Relaxed point defects in NiSi (P213)

Each is one defect in a periodic cell, named by the atoms that it adds and removes. Nearby atoms may have rearranged, and its site needn't be the most stable one. Unless it was free, the lattice is the bulk crystal's, which may come from another functional.

Sn in place of one Si atom (Ni36Si35Sn), relaxed in r2SCAN:
72
Lattice="0 -4.4643 -8.9286 -8.9286 0 4.4643 -4.4643 8.9286 0" pbc="T T T"
Ni -3.797 0.679 -8.258
Si -1.524 -3.789 -7.362
Ni -5.105 2.893 -7.345
Si -3.786 -2.892 -5.99
Ni -7.366 -0.657 -6.041
Ni -2.895 -0.65 -6.027
Si -8.234 1.547 -6.008
Si -3.781 1.544 -5.997
Ni -7.363 3.816 -6.009
Si -5.145 -0.666 -5.17
Ni -6.046 -2.888 -5.136
Ni -1.568 -2.901 -5.121
Ni -10.497 1.556 -5.111
Ni -6.035 1.574 -5.145
Si -9.629 3.793 -5.12
Si -5.15 3.776 -5.141
Ni -8.266 -3.813 -3.81
Si -7.408 -1.559 -3.806
Si -2.905 -1.546 -3.786
Ni -8.278 0.677 -3.816
Ni -3.813 0.658 -3.775
Si -11.837 2.913 -3.784
Si -7.379 2.916 -3.783
Si -2.913 2.906 -3.776
Ni -8.252 5.117 -3.806
Ni -3.814 5.108 -3.784
Ni -5.128 -1.641 -3.034
Si -6.056 0.7 -2.953
Ni -9.612 -1.572 -2.901
Ni -0.665 -1.582 -2.902
Si -10.476 0.681 -2.913
Si -1.53 0.692 -2.929
Ni -9.594 2.889 -2.896
Ni -5.125 2.888 -2.901
Si -10.495 5.12 -2.932
Si -6.009 5.14 -2.915
Ni -7.503 -0.667 -1.646
Ni -2.771 -0.674 -1.586
Ni -11.835 3.77 -1.567
Ni -7.363 3.799 -1.58
Ni -2.883 3.821 -1.567
Si -12.736 5.985 -1.559
Si -8.234 5.977 -1.588
Si -8.249 1.558 -1.548
Si -3.726 1.593 -1.545
Si -3.78 6.016 -1.541
Si -9.635 -0.682 -0.673
Sn -5.164 -0.696 -0.7
Ni -10.498 1.565 -0.663
Ni -1.541 1.565 -0.655
Ni -6.05 1.698 -0.67
Si -9.604 3.756 -0.681
Si -5.13 3.816 -0.694
Ni -10.573 5.89 -0.662
Ni -6.037 6.032 -0.666
Si -5.117 8.227 -0.673
Ni -8.244 0.652 0.656
Ni -3.722 0.742 0.739
Si -7.395 2.937 0.692
Si -2.898 2.945 0.678
Ni -8.27 5.149 0.653
Si -11.882 7.336 0.694
Si -7.335 7.385 0.735
Si -6.018 5.156 1.542
Si -6.011 0.738 1.586
Ni -9.591 2.895 1.569
Ni -5.115 2.929 1.565
Si -10.471 5.144 1.56
Ni -9.607 7.345 1.691
Si -8.245 1.548 2.907
Ni -11.827 8.263 2.886
Si -9.61 3.776 3.781
